Relaxed structures from a DFT study of Cu on Se's site in free-standing monolayer 2H-MoSe2

They can include metastable forms and reference structures, such as a clean host or a free molecule. Learned potentials proposed many of the starting structures, and made any amorphous part.

A slab (CuMo36Se71, charge +2, net moment 1 μB), relaxed in r2SCAN+rVV10:
108
Lattice="19.822 0 0 -9.911 17.1663 0 0 0 19" pbc="T T F"
Se 0.001 1.906 7.75
Se 3.304 1.927 7.801
Se 16.522 1.925 7.8
Se -1.667 4.762 7.803
Se 1.669 4.76 7.803
Se -8.271 16.202 7.8
Se 8.273 16.205 7.797
Se 6.609 1.916 7.867
Se 9.911 1.911 7.877
Se 13.217 1.918 7.865
Se 4.957 4.768 7.865
Se 8.26 4.773 7.88
Se 11.565 4.77 7.879
Se 14.864 4.768 7.867
Se -3.307 7.624 7.865
Se -0.001 7.624 7.852
Se 3.31 7.626 7.866
Se 6.613 7.628 7.88
Se 9.91 7.627 7.884
Se 13.212 7.631 7.881
Se -4.962 10.485 7.876
Se -1.655 10.49 7.868
Se 1.658 10.487 7.866
Se 4.96 10.486 7.876
Se 8.26 10.49 7.879
Se 11.565 10.487 7.88
Se -3.305 13.35 7.868
Se -0.001 13.349 7.868
Se 6.618 13.348 7.863
Se 9.911 13.346 7.866
Se -6.615 13.35 7.864
Se 3.307 13.352 7.866
Se -4.96 16.213 7.854
Se -1.652 16.219 7.866
Se 1.656 16.216 7.866
Se 4.959 16.213 7.857
Mo 0.001 0.035 9.419
Mo -1.616 2.841 9.424
Mo 1.617 2.84 9.424
Mo 3.263 0.028 9.475
Mo 6.595 0.005 9.519
Mo 13.225 0.011 9.52
Mo 16.564 0.027 9.474
Mo 4.932 2.857 9.514
Mo 8.255 2.866 9.535
Mo 11.569 2.862 9.536
Mo 14.895 2.854 9.514
Mo -3.291 5.704 9.515
Mo 0.003 5.674 9.475
Mo 3.292 5.705 9.514
Mo 6.6 5.718 9.537
Mo 9.914 5.718 9.543
Mo 13.22 5.721 9.537
Mo -4.949 8.574 9.536
Mo -1.651 8.571 9.52
Mo 1.649 8.57 9.519
Mo 4.956 8.575 9.535
Mo 8.26 8.586 9.543
Mo 11.56 8.582 9.543
Mo -3.31 11.441 9.53
Mo 0.004 11.437 9.525
Mo 3.307 11.446 9.529
Mo 6.61 11.45 9.535
Mo 9.913 11.445 9.536
Mo -6.609 11.453 9.536
Mo -8.267 14.327 9.514
Mo -4.967 14.308 9.519
Mo -1.654 14.312 9.525
Mo 1.653 14.308 9.525
Mo 4.971 14.305 9.519
Mo 8.268 14.331 9.512
Mo 0.003 17.165 9.53
Se 3.218 1.908 11.14
Se 16.609 1.905 11.141
Se -1.608 4.697 11.137
Se 1.61 4.696 11.138
Se -8.299 16.288 11.137
Se 8.302 16.289 11.138
Se 6.585 1.907 11.181
Se 9.911 1.904 11.192
Se 13.24 1.91 11.183
Se 4.938 4.757 11.182
Se 8.254 4.767 11.199
Se 11.571 4.765 11.2
Se 14.883 4.757 11.181
Se -3.288 7.608 11.184
Se -0.001 7.585 11.158
Se 3.291 7.61 11.181
Se 6.605 7.626 11.199
Se 9.91 7.627 11.204
Se 13.22 7.628 11.199
Se -4.956 10.489 11.193
Se -1.651 10.481 11.182
Se 1.654 10.479 11.183
Se 4.954 10.489 11.192
Se 8.258 10.499 11.199
Se 11.566 10.496 11.199
Se -0.001 13.35 11.182
Se -6.62 13.375 11.184
Se -3.31 13.358 11.182
Se 3.312 13.361 11.183
Se 6.623 13.372 11.183
Se 9.91 13.369 11.179
Se -4.995 16.233 11.156
Se -1.662 16.22 11.184
Se 1.666 16.216 11.184
Se 4.995 16.233 11.153
Cu 0.006 1.896 11.25

A slab (CuMo36Se71, charge +1), relaxed in r2SCAN+rVV10:
108
Lattice="19.822 0 0 -9.911 17.1663 0 0 0 19" pbc="T T F"
Se 0.001 1.907 7.754
Se 3.308 1.924 7.807
Se 16.517 1.925 7.809
Se -1.669 4.761 7.809
Se 1.668 4.763 7.808
Se -8.273 16.2 7.809
Se 8.273 16.201 7.808
Se 6.608 1.915 7.875
Se 9.912 1.913 7.887
Se 13.215 1.915 7.875
Se 4.961 4.771 7.875
Se 8.262 4.771 7.89
Se 11.561 4.771 7.89
Se 14.862 4.771 7.876
Se -3.311 7.625 7.875
Se 0 7.627 7.864
Se 3.311 7.626 7.875
Se 6.611 7.629 7.889
Se 9.911 7.629 7.895
Se 13.211 7.629 7.89
Se -4.96 10.487 7.888
Se -1.655 10.488 7.877
Se 1.655 10.488 7.877
Se 4.96 10.487 7.886
Se 8.261 10.487 7.89
Se 11.562 10.487 7.89
Se -6.614 13.346 7.876
Se -3.307 13.349 7.877
Se 3.307 13.349 7.876
Se 6.614 13.346 7.874
Se 9.912 13.345 7.875
Se 0 13.351 7.879
Se -4.957 16.213 7.864
Se -1.652 16.216 7.877
Se 1.652 16.216 7.877
Se 4.957 16.213 7.863
Mo -0.001 0.039 9.426
Mo -1.615 2.84 9.428
Mo 1.62 2.842 9.424
Mo 3.261 0.024 9.481
Mo 6.598 0.007 9.528
Mo 9.911 0.002 9.538
Mo 13.224 0.007 9.527
Mo 16.561 0.024 9.481
Mo 4.933 2.857 9.521
Mo 8.253 2.863 9.544
Mo 11.57 2.863 9.544
Mo 14.89 2.857 9.521
Mo -3.289 5.703 9.522
Mo 0 5.672 9.481
Mo 3.289 5.703 9.52
Mo 6.605 5.72 9.544
Mo 13.218 5.72 9.545
Mo -1.654 8.571 9.528
Mo 1.654 8.571 9.527
Mo 4.954 8.576 9.544
Mo 14.868 8.576 9.545
Mo -3.305 11.442 9.539
Mo 0 11.438 9.534
Mo 3.306 11.443 9.538
Mo 6.612 11.448 9.544
Mo 9.911 11.447 9.545
Mo 13.21 11.448 9.545
Mo -8.268 14.326 9.522
Mo -4.967 14.309 9.528
Mo -1.656 14.307 9.534
Mo 1.656 14.307 9.534
Mo 4.967 14.309 9.527
Mo 8.268 14.326 9.521
Mo 9.911 5.721 9.552
Mo 8.259 8.583 9.552
Mo 11.563 8.583 9.552
Se 3.218 1.906 11.142
Se 16.605 1.905 11.142
Se -1.607 4.694 11.143
Se 1.608 4.694 11.142
Se -8.302 16.289 11.143
Se 8.301 16.286 11.142
Cu 0.015 1.907 11.246
Se 6.583 1.908 11.189
Se 9.912 1.906 11.199
Se 13.24 1.907 11.189
Se 4.94 4.759 11.186
Se 8.254 4.765 11.206
Se 11.568 4.765 11.207
Se 14.883 4.759 11.187
Se -3.291 7.608 11.19
Se 0 7.585 11.162
Se 3.292 7.608 11.188
Se 6.602 7.626 11.206
Se 9.911 7.629 11.211
Se 13.22 7.626 11.207
Se -4.955 10.49 11.2
Se -1.65 10.479 11.19
Se 1.651 10.479 11.19
Se 4.955 10.49 11.198
Se 8.259 10.496 11.206
Se 11.563 10.496 11.207
Se -6.62 13.372 11.19
Se -3.313 13.358 11.19
Se 0 13.351 11.189
Se 3.313 13.358 11.19
Se 6.62 13.372 11.188
Se 9.911 13.369 11.187
Se -4.994 16.235 11.162
Se -1.662 16.216 11.19
Se 1.662 16.216 11.19
Se 4.994 16.234 11.161

A slab (CuMo36Se71, charge +1, net moment 2 μB), relaxed in r2SCAN+rVV10:
108
Lattice="19.822 0 0 -9.911 17.1663 0 0 0 19" pbc="T T F"
Se -0.015 1.897 7.781
Se 3.295 1.923 7.834
Se 16.504 1.907 7.816
Se -1.667 4.814 7.782
Se 1.661 4.754 7.833
Se -8.227 16.175 7.78
Se 8.249 16.199 7.814
Se 6.603 1.915 7.888
Se 9.905 1.912 7.897
Se 13.21 1.917 7.882
Se 4.95 4.765 7.892
Se 8.253 4.77 7.903
Se 11.556 4.769 7.898
Se 14.856 4.774 7.871
Se -3.31 7.641 7.873
Se 0.004 7.64 7.867
Se 3.308 7.622 7.888
Se 6.606 7.623 7.903
Se 9.904 7.624 7.901
Se 13.208 7.633 7.889
Se -4.956 10.489 7.884
Se -1.649 10.499 7.879
Se 1.66 10.493 7.887
Se 4.956 10.482 7.896
Se 8.256 10.483 7.897
Se 11.563 10.482 7.889
Se -6.6 13.339 7.872
Se -3.295 13.35 7.879
Se 6.613 13.341 7.881
Se 9.911 13.338 7.87
Se 0.004 13.354 7.887
Se 3.308 13.351 7.89
Se -4.945 16.211 7.868
Se -1.646 16.218 7.887
Se 1.653 16.216 7.89
Se 4.946 16.207 7.867
Mo -1.641 2.934 9.407
Mo -9.844 17.134 9.404
Mo 3.274 0.007 9.49
Mo 6.602 0.003 9.538
Mo 13.227 0.009 9.539
Mo 16.529 0.005 9.494
Mo 1.596 2.831 9.461
Mo 4.929 2.852 9.538
Mo 14.889 2.863 9.518
Mo -3.291 5.716 9.513
Mo -0.007 5.694 9.49
Mo 3.283 5.704 9.538
Mo 13.218 5.726 9.546
Mo -4.955 8.582 9.543
Mo -1.653 8.585 9.529
Mo 1.652 8.577 9.538
Mo -6.607 11.444 9.543
Mo -3.304 11.444 9.541
Mo 0.004 11.444 9.543
Mo 9.916 11.444 9.545
Mo -8.258 14.318 9.512
Mo -4.954 14.303 9.529
Mo -1.65 14.309 9.543
Mo 1.655 14.307 9.547
Mo 4.969 14.311 9.538
Mo 8.272 14.322 9.517
Mo 9.914 0.003 9.551
Mo 8.25 2.862 9.557
Mo 11.563 2.859 9.553
Mo 6.596 5.715 9.56
Mo 9.908 5.721 9.561
Mo 4.952 8.574 9.557
Mo 8.257 8.58 9.561
Mo 11.558 8.58 9.554
Mo 3.308 11.445 9.551
Mo 6.606 11.444 9.552
Se 16.619 1.922 11.133
Se 8.321 16.289 11.133
Cu -0.097 1.849 11.168
Se 3.211 1.893 11.157
Se 6.581 1.902 11.203
Se 9.909 1.907 11.213
Se 13.244 1.915 11.195
Se -1.619 4.735 11.161
Se 1.593 4.697 11.158
Se 4.929 4.753 11.204
Se 8.251 4.765 11.219
Se 11.571 4.767 11.211
Se 14.886 4.765 11.183
Se -3.293 7.615 11.186
Se -0.004 7.6 11.17
Se 3.286 7.609 11.203
Se 6.601 7.624 11.219
Se 9.91 7.628 11.22
Se 13.22 7.63 11.208
Se -4.954 10.491 11.201
Se -1.65 10.486 11.196
Se 1.652 10.483 11.202
Se 4.954 10.488 11.213
Se 8.262 10.498 11.211
Se 11.566 10.494 11.207
Se -6.615 13.367 11.185
Se -3.307 13.355 11.196
Se 0.001 13.352 11.203
Se 3.315 13.36 11.202
Se 6.629 13.372 11.194
Se 9.917 13.369 11.182
Se -4.983 16.224 11.17
Se -1.658 16.217 11.202
Se 1.665 16.218 11.203
Se 4.983 16.228 11.182
Se -8.274 16.257 11.16

A slab (CuMo36Se71, net moment 1 μB), relaxed in r2SCAN+rVV10:
108
Lattice="19.822 0 0 -9.911 17.1663 0 0 0 19" pbc="T T F"
Se -0.002 1.925 7.78
Se 3.341 1.905 7.797
Se 16.477 1.903 7.793
Se -1.664 4.783 7.815
Se 1.664 4.774 7.822
Se -8.274 16.214 7.836
Se 8.277 16.216 7.839
Se 6.621 1.907 7.875
Se 9.911 1.907 7.889
Se 13.199 1.907 7.874
Se 4.963 4.772 7.879
Se 8.262 4.772 7.893
Se 11.558 4.772 7.892
Se 14.857 4.773 7.876
Se -3.311 7.631 7.885
Se 0.001 7.628 7.878
Se 3.311 7.627 7.888
Se 6.611 7.634 7.901
Se 9.91 7.636 7.906
Se 13.21 7.635 7.899
Se -4.961 10.491 7.901
Se -1.653 10.487 7.892
Se 1.655 10.486 7.894
Se 4.962 10.49 7.904
Se 8.262 10.496 7.907
Se 11.56 10.496 7.906
Se -3.304 13.344 7.889
Se 0.001 13.344 7.892
Se 3.306 13.344 7.891
Se -6.616 13.353 7.892
Se 6.617 13.354 7.894
Se 9.911 13.358 7.896
Se -4.947 16.204 7.869
Se -1.647 16.207 7.883
Se 1.649 16.206 7.883
Se 4.949 16.204 7.871
Mo 1.684 2.817 9.419
Mo 18.131 2.831 9.41
Mo 3.287 0.019 9.492
Mo 6.608 0.001 9.531
Mo 13.215 0.002 9.532
Mo 16.536 0.021 9.493
Mo 0.008 0.067 9.461
Mo 4.949 2.849 9.517
Mo 14.871 2.85 9.514
Mo 8.258 2.86 9.545
Mo 11.563 2.86 9.544
Mo -3.295 5.707 9.521
Mo -0.001 5.685 9.498
Mo 3.295 5.704 9.525
Mo 6.608 5.719 9.549
Mo 13.214 5.72 9.547
Mo -1.653 8.571 9.541
Mo 1.653 8.571 9.543
Mo 0.001 11.436 9.55
Mo -8.265 14.335 9.54
Mo -4.959 14.307 9.539
Mo -1.653 14.303 9.545
Mo 1.654 14.303 9.546
Mo 4.96 14.308 9.541
Mo 8.268 14.335 9.541
Mo 0 17.163 9.543
Mo 9.911 5.722 9.556
Mo -4.954 8.579 9.554
Mo 4.954 8.578 9.557
Mo 8.259 8.587 9.563
Mo 11.563 8.588 9.562
Mo -3.303 11.442 9.552
Mo 3.304 11.442 9.554
Mo -6.612 11.453 9.558
Mo 6.612 11.454 9.56
Mo 9.912 11.456 9.562
Se -1.621 4.677 11.141
Se 1.617 4.672 11.142
Se 3.254 1.897 11.159
Se 6.592 1.905 11.19
Se 9.911 1.904 11.201
Se 13.231 1.906 11.189
Se 16.569 1.903 11.155
Cu -0.009 1.999 11.183
Se 4.942 4.751 11.185
Se 8.255 4.763 11.208
Se 11.567 4.763 11.207
Se 14.88 4.753 11.182
Se -3.293 7.602 11.197
Se 0 7.586 11.178
Se 3.292 7.601 11.2
Se 6.603 7.623 11.214
Se 9.911 7.629 11.218
Se 13.219 7.623 11.212
Se -4.955 10.49 11.211
Se -1.651 10.476 11.205
Se 1.651 10.477 11.206
Se 4.955 10.49 11.213
Se 8.26 10.5 11.22
Se 11.563 10.5 11.219
Se 0 13.349 11.202
Se -6.616 13.378 11.203
Se -3.308 13.356 11.203
Se 3.309 13.356 11.204
Se 6.618 13.379 11.204
Se 9.912 13.382 11.205
Se -4.978 16.23 11.172
Se -1.658 16.214 11.197
Se 1.659 16.215 11.197
Se 4.98 16.231 11.173
Se -8.287 16.301 11.16
Se 8.295 16.305 11.158

A slab (CuMo36Se71, net moment 3 μB), relaxed in r2SCAN+rVV10:
108
Lattice="19.822 0 0 -9.911 17.1663 0 0 0 19" pbc="T T F"
Se -0.001 1.906 7.803
Se 3.334 1.898 7.811
Se 16.489 1.889 7.815
Se -1.656 4.817 7.79
Se 1.66 4.798 7.811
Se -8.219 16.183 7.79
Se 8.229 16.195 7.815
Se 6.618 1.907 7.874
Se 9.909 1.908 7.888
Se 13.205 1.911 7.876
Se 4.958 4.769 7.876
Se 8.26 4.769 7.891
Se 11.56 4.769 7.891
Se 14.86 4.772 7.868
Se -3.308 7.637 7.879
Se 0.002 7.647 7.867
Se 3.31 7.637 7.874
Se 6.609 7.629 7.891
Se 9.909 7.628 7.894
Se 13.212 7.632 7.89
Se -4.955 10.49 7.889
Se -1.652 10.498 7.882
Se 1.654 10.496 7.883
Se 4.956 10.487 7.888
Se 8.258 10.486 7.892
Se 11.564 10.486 7.89
Se -6.603 13.343 7.879
Se -3.297 13.347 7.882
Se 3.3 13.347 7.884
Se 6.606 13.341 7.876
Se 9.912 13.343 7.868
Se 0.001 13.351 7.885
Se -4.939 16.204 7.867
Se -1.645 16.211 7.883
Se 1.647 16.211 7.884
Se 4.928 16.196 7.854
Mo -1.677 2.918 9.41
Mo 1.677 2.875 9.422
Mo -9.874 17.115 9.41
Mo 3.294 0 9.495
Mo 6.61 0.001 9.532
Mo 9.912 0.001 9.544
Mo 13.219 0 9.532
Mo 4.948 2.848 9.516
Mo 8.257 2.859 9.545
Mo 11.563 2.857 9.544
Mo 14.88 2.858 9.514
Mo -3.291 5.708 9.515
Mo -0.004 5.713 9.495
Mo 3.289 5.721 9.516
Mo 6.604 5.719 9.543
Mo 13.221 5.721 9.541
Mo -4.955 8.582 9.545
Mo -1.649 8.587 9.532
Mo 1.655 8.583 9.532
Mo 4.953 8.581 9.545
Mo -6.607 11.444 9.545
Mo -3.302 11.444 9.544
Mo 0.001 11.445 9.543
Mo 3.306 11.444 9.544
Mo 6.604 11.445 9.544
Mo 9.914 11.448 9.541
Mo -8.265 14.322 9.515
Mo -4.95 14.304 9.532
Mo -1.65 14.305 9.543
Mo 1.651 14.304 9.543
Mo 4.958 14.308 9.532
Mo 8.264 14.317 9.514
Mo 6.582 17.15 9.495
Mo 9.91 5.721 9.551
Mo 8.259 8.582 9.551
Mo 11.561 8.581 9.551
Cu -0.036 1.885 11.075
Se 3.236 1.906 11.149
Se 16.594 1.901 11.137
Se 1.617 4.71 11.149
Se 8.292 16.279 11.137
Se 6.588 1.906 11.191
Se 9.91 1.906 11.204
Se 13.237 1.909 11.187
Se -1.615 4.723 11.16
Se 4.933 4.755 11.177
Se 8.252 4.765 11.204
Se 11.569 4.765 11.202
Se 14.886 4.757 11.18
Se -3.292 7.61 11.185
Se 0.002 7.61 11.172
Se 3.293 7.612 11.191
Se 6.602 7.624 11.204
Se 9.91 7.628 11.21
Se 13.219 7.626 11.204
Se -4.954 10.49 11.203
Se -1.65 10.486 11.199
Se 1.653 10.484 11.198
Se 4.954 10.489 11.204
Se 8.26 10.496 11.202
Se 11.563 10.495 11.204
Se -6.618 13.37 11.185
Se -3.306 13.355 11.199
Se 0.001 13.351 11.201
Se 3.31 13.354 11.197
Se 6.621 13.368 11.187
Se 9.912 13.373 11.181
Se -4.971 16.223 11.173
Se -1.656 16.215 11.198
Se 1.658 16.215 11.197
Se 4.96 16.215 11.185
Se -8.279 16.266 11.16

A slab (CuMo36Se71, charge +1), relaxed in HSE06:
108
Lattice="19.6876 0 0 -9.8438 17.05 0 0 0 19" pbc="T T F"
Se 0 1.894 7.713
Se 3.28 1.915 7.767
Se 6.562 1.903 7.827
Se 9.843 1.9 7.838
Se 13.126 1.903 7.826
Se 16.409 1.915 7.766
Se -1.658 4.724 7.767
Se 1.658 4.724 7.767
Se 4.927 4.739 7.828
Se 8.205 4.739 7.841
Se 11.482 4.739 7.84
Se 14.761 4.739 7.827
Se -3.289 7.573 7.827
Se 0 7.574 7.816
Se 3.289 7.573 7.827
Se 6.566 7.578 7.842
Se 9.844 7.578 7.847
Se 13.121 7.578 7.841
Se -4.927 10.416 7.839
Se -1.644 10.417 7.828
Se 1.644 10.417 7.828
Se 4.927 10.416 7.839
Se 8.205 10.415 7.841
Se 11.482 10.416 7.841
Se -6.571 13.257 7.827
Se -3.285 13.259 7.828
Se 0 13.261 7.83
Se 3.285 13.259 7.828
Se 6.571 13.256 7.827
Se 9.844 13.255 7.828
Se -8.222 16.094 7.767
Se -4.926 16.104 7.816
Se -1.641 16.106 7.828
Se 1.641 16.106 7.827
Se 4.925 16.104 7.815
Se 8.222 16.093 7.766
Mo 0 0.045 9.379
Mo 3.238 0.025 9.429
Mo 16.449 0.025 9.427
Mo -1.602 2.819 9.379
Mo 1.602 2.819 9.379
Mo 0 5.634 9.428
Mo 6.553 0.008 9.472
Mo 9.844 0.002 9.481
Mo 13.135 0.008 9.47
Mo 4.899 2.839 9.468
Mo 8.196 2.844 9.488
Mo 11.491 2.844 9.487
Mo 14.789 2.839 9.466
Mo -3.268 5.664 9.467
Mo 3.268 5.664 9.468
Mo 6.56 5.682 9.49
Mo 9.844 5.682 9.496
Mo 13.128 5.681 9.489
Mo -1.643 8.512 9.472
Mo 1.642 8.512 9.472
Mo 4.92 8.518 9.489
Mo 8.203 8.525 9.497
Mo 11.485 8.525 9.496
Mo 14.767 8.517 9.488
Mo -3.283 11.365 9.482
Mo 0 11.361 9.478
Mo 3.283 11.365 9.482
Mo 6.568 11.371 9.488
Mo 9.844 11.369 9.49
Mo 13.12 11.371 9.488
Mo -8.213 14.229 9.468
Mo -4.934 14.212 9.472
Mo -1.646 14.211 9.478
Mo 1.645 14.211 9.477
Mo 4.934 14.212 9.471
Mo 8.213 14.229 9.467
Se 3.2 1.892 11.084
Se 6.539 1.894 11.127
Se 9.844 1.893 11.135
Se 13.148 1.894 11.125
Se 16.487 1.892 11.083
Se -1.598 4.666 11.083
Se 1.598 4.667 11.084
Se 4.908 4.728 11.127
Se 8.199 4.733 11.144
Se 11.489 4.733 11.143
Se 14.78 4.727 11.126
Se 0 7.535 11.099
Se -3.27 7.557 11.126
Se 3.269 7.557 11.127
Se 6.558 7.575 11.144
Se 9.844 7.577 11.148
Se 13.13 7.574 11.143
Se -4.921 10.419 11.135
Se -1.639 10.408 11.127
Se 1.639 10.409 11.127
Se 4.921 10.42 11.136
Se 8.203 10.425 11.144
Se 11.484 10.424 11.144
Se -6.574 13.281 11.127
Se -3.29 13.267 11.127
Se 0 13.261 11.125
Se 3.29 13.268 11.126
Se 6.574 13.281 11.126
Se 9.843 13.277 11.127
Se -4.959 16.124 11.1
Se -1.651 16.107 11.126
Se 1.651 16.107 11.126
Se 4.959 16.124 11.098
Se -8.242 16.175 11.084
Se 8.241 16.174 11.083
Cu 0 1.893 11.287

A slab (CuMo36Se71, net moment 1 μB), relaxed in HSE06:
108
Lattice="19.6876 0 0 -9.8438 17.05 0 0 0 19" pbc="T T F"
Se -0.001 1.912 7.755
Se 3.314 1.895 7.775
Se 6.574 1.895 7.847
Se 13.113 1.895 7.846
Se 16.371 1.893 7.772
Se -1.651 4.748 7.794
Se 1.651 4.743 7.797
Se 14.758 4.74 7.849
Se 0.001 7.577 7.849
Se -8.223 16.106 7.812
Se -4.916 16.096 7.842
Se 4.917 16.095 7.843
Se 8.224 16.106 7.814
Se 9.843 1.895 7.859
Se 4.929 4.74 7.851
Se 8.206 4.74 7.864
Se 11.48 4.74 7.863
Se -3.288 7.578 7.856
Se 3.288 7.577 7.858
Se 6.566 7.582 7.87
Se 9.843 7.583 7.875
Se 13.121 7.583 7.869
Se -4.928 10.421 7.871
Se -1.643 10.417 7.862
Se 1.644 10.416 7.863
Se 4.928 10.42 7.873
Se 8.206 10.424 7.876
Se 11.481 10.424 7.875
Se -6.572 13.264 7.863
Se -3.282 13.255 7.859
Se 0 13.255 7.861
Se 3.283 13.255 7.86
Se 6.573 13.264 7.864
Se 9.844 13.266 7.867
Se -1.637 16.098 7.853
Se 1.638 16.098 7.853
Mo 0.004 0.069 9.429
Mo 1.668 2.799 9.389
Mo 18.016 2.806 9.384
Mo 3.262 0.018 9.46
Mo 6.562 0.002 9.496
Mo 13.126 0.002 9.496
Mo 16.426 0.018 9.46
Mo 4.915 2.831 9.484
Mo 8.202 2.841 9.509
Mo 11.486 2.841 9.508
Mo 14.772 2.831 9.482
Mo -3.274 5.669 9.487
Mo 0 5.652 9.466
Mo 3.274 5.667 9.489
Mo 6.563 5.681 9.512
Mo 9.844 5.684 9.519
Mo 13.124 5.681 9.511
Mo -4.921 8.521 9.517
Mo -1.642 8.515 9.504
Mo 1.642 8.515 9.505
Mo 4.921 8.52 9.519
Mo 8.203 8.529 9.525
Mo 11.485 8.529 9.525
Mo -6.567 11.376 9.521
Mo -3.282 11.365 9.515
Mo 0 11.361 9.512
Mo 3.282 11.365 9.516
Mo 6.568 11.376 9.522
Mo 9.844 11.377 9.525
Mo -8.212 14.236 9.505
Mo -4.926 14.211 9.503
Mo -1.642 14.207 9.507
Mo 1.643 14.207 9.508
Mo 4.927 14.211 9.504
Mo 8.213 14.236 9.506
Mo 0 17.048 9.506
Se 3.232 1.884 11.12
Se 6.547 1.892 11.147
Se 13.14 1.893 11.147
Se 16.456 1.887 11.118
Se 1.61 4.65 11.101
Se -1.612 4.652 11.1
Se 4.91 4.721 11.143
Se 14.778 4.722 11.141
Se 0 7.54 11.136
Se -4.944 16.12 11.129
Se 4.945 16.12 11.13
Se -8.231 16.188 11.119
Se 8.235 16.19 11.118
Se 9.844 1.891 11.157
Cu -0.003 1.973 11.245
Se 8.2 4.731 11.164
Se 11.488 4.731 11.164
Se -3.272 7.553 11.154
Se 3.271 7.553 11.155
Se 6.558 7.572 11.169
Se 9.844 7.577 11.173
Se 13.13 7.572 11.168
Se -4.921 10.42 11.166
Se -1.64 10.408 11.16
Se 1.639 10.408 11.161
Se 4.922 10.42 11.167
Se 8.203 10.427 11.175
Se 11.485 10.427 11.175
Se -6.571 13.286 11.159
Se -3.286 13.266 11.158
Se 0 13.26 11.157
Se 3.286 13.266 11.159
Se 6.572 13.286 11.16
Se 9.844 13.287 11.163
Se -1.646 16.105 11.153
Se 1.647 16.105 11.153

A slab (CuMo36Se71, charge -1, net moment 2 μB), relaxed in r2SCAN+rVV10:
108
Lattice="19.822 0 0 -9.911 17.1663 0 0 0 19" pbc="T T F"
Se 0.002 1.906 7.786
Se 3.337 1.898 7.799
Se 16.489 1.898 7.803
Se -1.66 4.799 7.802
Se 1.66 4.801 7.8
Se -8.236 16.189 7.801
Se 8.234 16.188 7.8
Se 6.62 1.906 7.876
Se 9.912 1.907 7.894
Se 13.205 1.906 7.876
Se 4.961 4.771 7.874
Se 8.263 4.769 7.896
Se 11.561 4.769 7.896
Se 14.862 4.771 7.875
Se -3.308 7.639 7.877
Se 0 7.648 7.864
Se 3.309 7.64 7.875
Se 6.61 7.631 7.896
Se 9.912 7.629 7.904
Se 13.213 7.631 7.897
Se -4.955 10.49 7.896
Se -1.652 10.497 7.886
Se 1.652 10.498 7.885
Se 4.956 10.49 7.894
Se 8.259 10.488 7.896
Se 11.564 10.488 7.897
Se -6.6 13.342 7.877
Se -3.297 13.347 7.886
Se 3.298 13.347 7.885
Se 6.601 13.341 7.876
Se 9.912 13.346 7.875
Se 0 13.351 7.891
Se -4.94 16.203 7.864
Se -1.645 16.209 7.886
Se 1.645 16.209 7.885
Se 4.94 16.203 7.864
Mo 1.674 2.873 9.406
Mo 18.154 2.871 9.41
Mo 9.909 17.142 9.407
Mo 3.296 0.006 9.486
Mo 6.61 -0.001 9.532
Mo 16.527 0.003 9.486
Mo 4.946 2.85 9.511
Mo 14.878 2.849 9.512
Mo 8.256 2.859 9.548
Mo 11.567 2.858 9.548
Mo -3.288 5.718 9.513
Mo 0 5.712 9.486
Mo 3.289 5.719 9.511
Mo 6.604 5.72 9.545
Mo 13.219 5.72 9.546
Mo -4.951 8.581 9.549
Mo -1.651 8.585 9.533
Mo 1.652 8.585 9.532
Mo 4.952 8.581 9.548
Mo -6.607 11.448 9.549
Mo -3.301 11.445 9.548
Mo 0 11.444 9.546
Mo 3.302 11.445 9.547
Mo 6.607 11.448 9.548
Mo 9.911 11.448 9.546
Mo -8.254 14.32 9.512
Mo -4.953 14.304 9.532
Mo -1.652 14.305 9.546
Mo 1.652 14.305 9.546
Mo 4.954 14.303 9.532
Mo 8.254 14.319 9.512
Mo 0 17.163 9.547
Mo 3.302 17.165 9.532
Mo 9.911 5.72 9.558
Mo 8.258 8.584 9.557
Mo 11.565 8.584 9.558
Cu 0.011 1.904 11.094
Se 3.231 1.906 11.138
Se 16.593 1.905 11.139
Se -1.613 4.705 11.14
Se 1.614 4.705 11.138
Se -8.296 16.28 11.138
Se 8.294 16.275 11.139
Se 6.583 1.905 11.188
Se 9.912 1.905 11.204
Se 13.24 1.904 11.189
Se 4.93 4.754 11.174
Se 8.251 4.764 11.207
Se 11.572 4.764 11.208
Se 14.893 4.753 11.176
Se -3.288 7.609 11.19
Se 0.001 7.603 11.169
Se 3.29 7.609 11.188
Se 6.599 7.624 11.207
Se 9.911 7.629 11.214
Se 13.223 7.624 11.208
Se -4.953 10.491 11.205
Se -1.65 10.483 11.201
Se 1.651 10.483 11.2
Se 4.954 10.491 11.204
Se 8.26 10.5 11.208
Se 11.562 10.5 11.208
Se -6.617 13.374 11.19
Se -3.309 13.356 11.201
Se 0 13.351 11.203
Se 3.309 13.356 11.2
Se 6.617 13.373 11.188
Se 9.911 13.381 11.175
Se -4.978 16.226 11.168
Se -1.659 16.215 11.2
Se 1.659 16.214 11.2
Se 4.978 16.225 11.168
